Relaxed crystal structures

Yb2Ni12P7 (P-6), relaxed in r2SCAN:
{"group": "P-6", "cell": {"a": 8.985, "c": 3.629}, "sites": [["Yb", "1a", 0, 0, 0], ["Yb", "1d", "1/3", "2/3", 0.5], ["Ni", "3j", 0.0981, 0.3921, 0], ["Ni", "3j", 0.3925, 0.2136, 0], ["Ni", "3k", 0.0483, 0.7636, 0.5], ["Ni", "3k", 0.544, 0.1187, 0.5], ["P", "1e", "2/3", "1/3", 0], ["P", "3j", 0.0773, 0.6292, 0], ["P", "3k", 0.2604, 0.0395, 0.5]]}

Zr2Ni12P7 (P-6), relaxed in r2SCAN:
{"group": "P-6", "cell": {"a": 8.934, "c": 3.571}, "sites": [["Zr", "1a", 0, 0, 0], ["Zr", "1d", "1/3", "2/3", 0.5], ["Ni", "3j", 0.1001, 0.395, 0], ["Ni", "3j", 0.3903, 0.214, 0], ["Ni", "3k", 0.0539, 0.7685, 0.5], ["Ni", "3k", 0.5392, 0.1143, 0.5], ["P", "1e", "2/3", "1/3", 0], ["P", "3j", 0.0791, 0.6276, 0], ["P", "3k", 0.2568, 0.0422, 0.5]]}

Mg2Ni12P7 (P-6), relaxed in r2SCAN:
{"group": "P-6", "cell": {"a": 8.97, "c": 3.542}, "sites": [["Mg", "1a", 0, 0, 0], ["Mg", "1d", "1/3", "2/3", 0.5], ["Ni", "3j", 0.1043, 0.3995, 0], ["Ni", "3j", 0.3894, 0.211, 0], ["Ni", "3k", 0.0476, 0.7699, 0.5], ["Ni", "3k", 0.545, 0.1167, 0.5], ["P", "1e", "2/3", "1/3", 0], ["P", "3j", 0.0796, 0.6282, 0], ["P", "3k", 0.2571, 0.0389, 0.5]]}

Mn2Ni12P7 (P-6), relaxed in r2SCAN:
{"group": "P-6", "cell": {"a": 8.975, "c": 3.477}, "sites": [["Mn", "1a", 0, 0, 0], ["Mn", "1d", "1/3", "2/3", 0.5], ["Ni", "3j", 0.1053, 0.3996, 0], ["Ni", "3j", 0.3906, 0.2132, 0], ["Ni", "3k", 0.0486, 0.7725, 0.5], ["Ni", "3k", 0.5385, 0.1098, 0.5], ["P", "1e", "2/3", "1/3", 0], ["P", "3j", 0.0822, 0.6273, 0], ["P", "3k", 0.2523, 0.0396, 0.5]]}

Ni12Zn2P7 (P-6), relaxed in r2SCAN:
{"group": "P-6", "cell": {"a": 9.204, "c": 3.33}, "sites": [["Zn", "1a", 0, 0, 0], ["Zn", "1d", "1/3", "2/3", 0.5], ["Ni", "3j", 0.1143, 0.4114, 0], ["Ni", "3j", 0.3985, 0.213, 0], ["Ni", "3k", 0.0421, 0.7823, 0.5], ["Ni", "3k", 0.5383, 0.0989, 0.5], ["P", "1e", "2/3", "1/3", 0], ["P", "3j", 0.0769, 0.628, 0], ["P", "3k", 0.2554, 0.037, 0.5]]}

Mn2Co3Ni9P7 (P-6), relaxed in r2SCAN:
{"group": "P-6", "cell": {"a": 8.948, "c": 3.436}, "sites": [["Mn", "1a", 0, 0, 0], ["Mn", "1d", "1/3", "2/3", 0.5], ["Co", "3j", 0.1062, 0.3988, 0], ["Ni", "3j", 0.3925, 0.2171, 0], ["Ni", "3k", 0.046, 0.7744, 0.5], ["Ni", "3k", 0.5344, 0.1022, 0.5], ["P", "1e", "2/3", "1/3", 0], ["P", "3j", 0.0866, 0.6273, 0], ["P", "3k", 0.254, 0.0369, 0.5]]}

Mn2Fe3Ni9P7 (P-6), relaxed in r2SCAN:
{"group": "P-6", "cell": {"a": 8.964, "c": 3.41}, "sites": [["Mn", "1a", 0, 0, 0], ["Mn", "1d", "1/3", "2/3", 0.5], ["Fe", "3j", 0.1053, 0.3969, 0], ["Ni", "3j", 0.3939, 0.2213, 0], ["Ni", "3k", 0.0457, 0.7755, 0.5], ["Ni", "3k", 0.5328, 0.1017, 0.5], ["P", "1e", "2/3", "1/3", 0], ["P", "3j", 0.0885, 0.6271, 0], ["P", "3k", 0.2544, 0.0374, 0.5]]}

Cr2Fe3Ni9P7 (P-6), relaxed in r2SCAN:
{"group": "P-6", "cell": {"a": 8.948, "c": 3.417}, "sites": [["Cr", "1a", 0, 0, 0], ["Cr", "1d", "1/3", "2/3", 0.5], ["Fe", "3j", 0.1021, 0.3939, 0], ["Ni", "3j", 0.3935, 0.2222, 0], ["Ni", "3k", 0.0476, 0.7726, 0.5], ["Ni", "3k", 0.5332, 0.1066, 0.5], ["P", "1e", "2/3", "1/3", 0], ["P", "3j", 0.0917, 0.6277, 0], ["P", "3k", 0.2508, 0.0393, 0.5]]}

Cr2Mn3Ni9P7 (P-6), relaxed in r2SCAN:
{"group": "P-6", "cell": {"a": 9.027, "c": 3.428}, "sites": [["Cr", "1a", 0, 0, 0], ["Cr", "1d", "1/3", "2/3", 0.5], ["Mn", "3j", 0.0971, 0.3898, 0], ["Ni", "3j", 0.394, 0.2279, 0], ["Ni", "3k", 0.0485, 0.7744, 0.5], ["Ni", "3k", 0.5389, 0.12, 0.5], ["P", "1e", "2/3", "1/3", 0], ["P", "3j", 0.0934, 0.6284, 0], ["P", "3k", 0.2529, 0.044, 0.5]]}

V2Fe3Ni9P7 (P-6), relaxed in r2SCAN:
{"group": "P-6", "cell": {"a": 8.913, "c": 3.457}, "sites": [["V", "1a", 0, 0, 0], ["V", "1d", "1/3", "2/3", 0.5], ["Fe", "3j", 0.1006, 0.3895, 0], ["Ni", "3j", 0.3922, 0.2239, 0], ["Ni", "3k", 0.0495, 0.7704, 0.5], ["Ni", "3k", 0.5344, 0.1149, 0.5], ["P", "1e", "2/3", "1/3", 0], ["P", "3j", 0.092, 0.626, 0], ["P", "3k", 0.2495, 0.0411, 0.5]]}
